Relaxed structures from a DFT study of Mg at the coincidence interface of Cu(111) with N-terminated TiN(111)

They can include metastable forms and reference structures, such as a clean host or a free molecule. Learned potentials proposed many of the starting structures, and made any amorphous part.

A slab (Cu83MgN36Ti27), relaxed in r2SCAN with the first 30 atoms held:
147
Lattice="7.5849 4.3791 0 -7.5849 4.3791 0 0 0 34.14" pbc="T T F"
Ti -0.851 1.46 12.562
Ti -3.37 2.925 12.562
Ti 1.687 2.925 12.562
Ti -5.908 4.39 12.562
Ti -0.851 4.39 12.562
Ti 4.206 4.39 12.562
Ti -3.38 5.839 12.562
Ti 1.677 5.839 12.562
Ti -0.842 7.304 12.562
N -5.062 2.925 13.506
N -0.005 2.925 13.506
N 5.052 2.925 13.506
N -0.005 0.006 13.638
N -2.534 1.465 13.649
N 2.523 1.465 13.649
N -2.534 4.385 13.638
N 2.523 4.385 13.638
N -0.005 5.844 13.649
Cu -1.256 0.756 15.253
Cu -2.558 2.927 15.253
Cu 2.499 2.927 15.253
Cu -6.316 5.093 15.253
Cu -3.784 5.134 15.253
Cu -1.259 5.093 15.253
Cu 1.273 5.135 15.253
Cu 3.798 5.093 15.253
Cu -0.029 7.306 15.253
Cu -5.062 2.925 15.401
Cu -0.005 2.925 15.401
Cu 5.052 2.925 15.401
N -0.005 0.006 6.501
N -2.534 1.466 6.501
N 2.523 1.466 6.501
N -5.062 2.925 6.501
N -0.005 2.925 6.501
N 5.051 2.925 6.501
N -2.534 4.385 6.501
N 2.523 4.385 6.501
N -0.005 5.845 6.501
Ti 0.837 1.466 7.309
Ti -1.691 2.925 7.309
Ti 3.366 2.925 7.309
Ti -4.219 4.385 7.309
Ti 0.837 4.385 7.309
Ti 5.894 4.385 7.309
Ti -1.691 5.845 7.309
Ti 3.366 5.845 7.309
Ti 0.838 7.305 7.309
N -0.848 1.465 8.846
N -3.375 2.925 8.846
N 1.681 2.925 8.846
N -5.905 4.385 8.846
N -0.848 4.385 8.846
N 4.208 4.385 8.846
N -3.377 5.844 8.846
N 1.68 5.844 8.846
N -0.847 7.304 8.846
Ti -0.004 0.004 9.992
Ti -2.533 1.464 9.992
Ti 2.524 1.464 9.992
Ti -5.061 2.924 9.993
Ti -0.004 2.924 9.993
Ti 5.052 2.924 9.993
Ti -2.533 4.384 9.992
Ti 2.524 4.383 9.992
Ti -0.005 5.843 9.992
N 0.838 1.465 11.237
N -1.69 2.924 11.236
N 3.366 2.924 11.236
N -4.219 4.384 11.236
N 0.838 4.384 11.236
N 5.894 4.384 11.236
N -1.69 5.844 11.237
N 3.367 5.844 11.237
N 0.838 7.303 11.236
Cu -0.005 0.006 17.308
Cu -2.532 4.385 17.308
Cu 2.524 4.385 17.309
Cu -1.281 2.196 17.354
Cu 1.265 2.185 17.355
Cu 3.776 2.197 17.354
Cu -5.054 4.397 17.354
Cu 0.004 4.396 17.354
Cu 5.059 4.396 17.354
Cu -1.263 6.564 17.354
Cu 1.247 6.576 17.354
Cu 3.794 6.564 17.354
Cu -2.534 1.465 19.422
Cu -0.007 1.461 19.408
Cu 2.524 1.468 19.425
Cu -6.329 3.66 19.407
Cu -3.792 3.659 19.407
Cu -1.271 3.658 19.407
Cu 1.266 3.656 19.41
Cu 3.784 3.658 19.41
Cu 6.32 3.656 19.407
Cu -2.534 5.84 19.408
Cu -0.004 5.845 19.422
Cu 2.522 5.841 19.408
Cu -1.268 0.736 21.477
Cu 1.26 0.739 21.482
Cu -5.059 2.93 21.469
Cu -2.531 2.928 21.475
Cu 0 2.926 21.473
Cu 2.526 2.928 21.489
Cu 5.052 2.926 21.473
Cu -3.794 5.118 21.482
Cu -1.266 5.114 21.478
Cu 1.264 5.115 21.482
Cu 3.787 5.114 21.482
Cu -0.003 7.307 21.475
Cu -0.005 0.007 23.538
Cu -3.798 2.196 23.536
Cu -1.267 2.196 23.536
Cu -5.061 4.389 23.544
Cu -2.533 4.386 23.537
Cu -0.001 4.383 23.544
Cu 5.049 4.383 23.544
Cu -1.269 6.575 23.536
Cu 1.261 6.576 23.536
Cu 1.262 2.198 23.556
Cu 3.787 2.198 23.556
Cu 2.524 4.383 23.557
Cu -2.523 1.47 25.591
Cu 0.004 1.471 25.599
Cu 2.528 1.479 25.634
Cu -6.319 3.653 25.592
Cu -3.795 3.653 25.592
Cu -1.268 3.662 25.592
Cu 1.273 3.653 25.636
Cu 3.784 3.653 25.635
Cu 6.324 3.662 25.592
Cu -2.532 5.85 25.598
Cu -0.005 5.849 25.591
Cu 2.528 5.844 25.599
Cu -1.269 0.736 27.645
Cu -5.057 2.932 27.643
Cu -2.529 2.928 27.641
Cu -0.048 2.924 27.635
Cu -6.349 5.079 27.635
Cu -3.767 5.078 27.635
Cu -1.262 5.116 27.643
Cu 1.242 5.16 27.636
Cu 3.812 5.159 27.635
Cu -2.483 7.304 27.635
Cu -0.001 7.307 27.641
Mg 2.527 2.928 28.185

A slab (Cu83MgN36Ti27), relaxed in r2SCAN with the first 30 atoms held:
147
Lattice="7.5849 4.3791 0 -7.5849 4.3791 0 0 0 34.14" pbc="T T F"
Ti -0.851 1.46 12.562
Ti -3.37 2.925 12.562
Ti 1.687 2.925 12.562
Ti -5.908 4.39 12.562
Ti -0.851 4.39 12.562
Ti 4.206 4.39 12.562
Ti -3.38 5.839 12.562
Ti 1.677 5.839 12.562
Ti -0.842 7.304 12.562
N -5.062 2.925 13.506
N -0.005 2.925 13.506
N 5.052 2.925 13.506
N -0.005 0.006 13.638
N -2.534 1.465 13.649
N 2.523 1.465 13.649
N -2.534 4.385 13.638
N 2.523 4.385 13.638
N -0.005 5.844 13.649
Cu -1.256 0.756 15.253
Cu -2.558 2.927 15.253
Cu 2.499 2.927 15.253
Cu -6.316 5.093 15.253
Cu -3.784 5.134 15.253
Cu -1.259 5.093 15.253
Cu 1.273 5.135 15.253
Cu 3.798 5.093 15.253
Cu -0.029 7.306 15.253
Cu -5.062 2.925 15.401
Cu -0.005 2.925 15.401
Cu 5.052 2.925 15.401
Mg 1.681 2.925 5.251
N 0.005 0.022 6.513
N -2.534 1.467 6.474
N 2.496 1.513 6.454
N -5.06 2.925 6.475
N 0.05 2.925 6.454
N 5.032 2.925 6.513
N 2.496 4.337 6.454
N -2.534 4.383 6.474
N 0.005 5.828 6.513
Ti -1.693 2.924 7.301
Ti -4.217 4.382 7.302
Ti 5.894 4.386 7.337
Ti -1.691 5.842 7.338
Ti 3.368 5.847 7.302
Ti 0.841 7.304 7.338
Ti 0.815 1.425 7.444
Ti 3.413 2.924 7.444
Ti 0.815 4.424 7.444
N -0.849 1.47 8.806
N -3.375 2.925 8.78
N -5.9 4.388 8.807
N -0.848 4.38 8.806
N 4.203 4.389 8.806
N -3.382 5.841 8.806
N 1.685 5.841 8.806
N -0.847 7.304 8.821
N 1.682 2.925 8.851
Ti -2.532 1.464 9.993
Ti 2.524 1.464 10.024
Ti -5.062 2.925 9.995
Ti -0.005 2.925 10.024
Ti 5.062 2.924 10.018
Ti -2.533 4.385 9.993
Ti 2.524 4.385 10.023
Ti 7.575 4.375 10.017
Ti -0.01 5.853 10.018
N 0.837 1.463 11.242
N -1.694 2.924 11.233
N 3.369 2.924 11.241
N -4.217 4.38 11.233
N 0.837 4.386 11.241
N 5.893 4.386 11.238
N -1.692 5.842 11.238
N 3.369 5.848 11.233
N 0.841 7.303 11.238
Cu -2.534 4.379 17.306
Cu 2.522 4.379 17.307
Cu 7.579 4.379 17.307
Cu -1.283 2.19 17.352
Cu 1.264 2.179 17.354
Cu 3.774 2.19 17.353
Cu -5.055 4.39 17.354
Cu 0.002 4.39 17.354
Cu 5.058 4.39 17.355
Cu -1.264 6.557 17.353
Cu 1.246 6.57 17.352
Cu 3.792 6.558 17.353
Cu -0.008 1.449 19.407
Cu 2.522 1.455 19.425
Cu -3.793 3.647 19.407
Cu -1.273 3.646 19.407
Cu 1.264 3.645 19.41
Cu 3.782 3.646 19.41
Cu -2.536 5.828 19.408
Cu -0.005 5.834 19.422
Cu 2.521 5.828 19.408
Cu 5.048 5.834 19.422
Cu -1.266 8.023 19.407
Cu 1.254 8.027 19.407
Cu -2.533 2.91 21.476
Cu -0.003 2.908 21.472
Cu 2.524 2.911 21.486
Cu -6.328 5.101 21.481
Cu -3.795 5.1 21.481
Cu -1.267 5.097 21.475
Cu 1.262 5.099 21.481
Cu 3.785 5.099 21.481
Cu 6.314 5.097 21.475
Cu -2.534 7.288 21.472
Cu -0.005 7.291 21.476
Cu 2.524 7.293 21.466
Cu -1.268 2.173 23.537
Cu -5.061 4.374 23.541
Cu -2.529 4.367 23.539
Cu 0.004 4.361 23.541
Cu 5.046 4.362 23.541
Cu -1.268 6.552 23.537
Cu 1.264 6.559 23.537
Cu 3.785 6.559 23.537
Cu -0.008 8.746 23.538
Cu 1.262 2.179 23.551
Cu 2.524 4.364 23.553
Cu -3.797 6.557 23.552
Cu 0.006 1.449 25.598
Cu 2.526 1.469 25.638
Cu -3.799 3.636 25.588
Cu -1.264 3.634 25.588
Cu 1.282 3.622 25.638
Cu 3.769 3.622 25.636
Cu -2.541 5.828 25.598
Cu -0.003 5.82 25.587
Cu 2.525 5.814 25.598
Cu 5.053 5.821 25.586
Cu -1.27 8.014 25.587
Cu 1.263 8.015 25.588
Cu -2.533 2.901 27.642
Cu -0.028 2.9 27.608
Cu -6.339 5.071 27.608
Cu -3.784 5.071 27.61
Cu -1.267 5.089 27.637
Cu 1.248 5.113 27.61
Cu 3.798 5.113 27.607
Cu 6.313 5.089 27.634
Cu -2.51 7.279 27.608
Cu -0.005 7.281 27.642
Cu 2.523 7.284 27.637
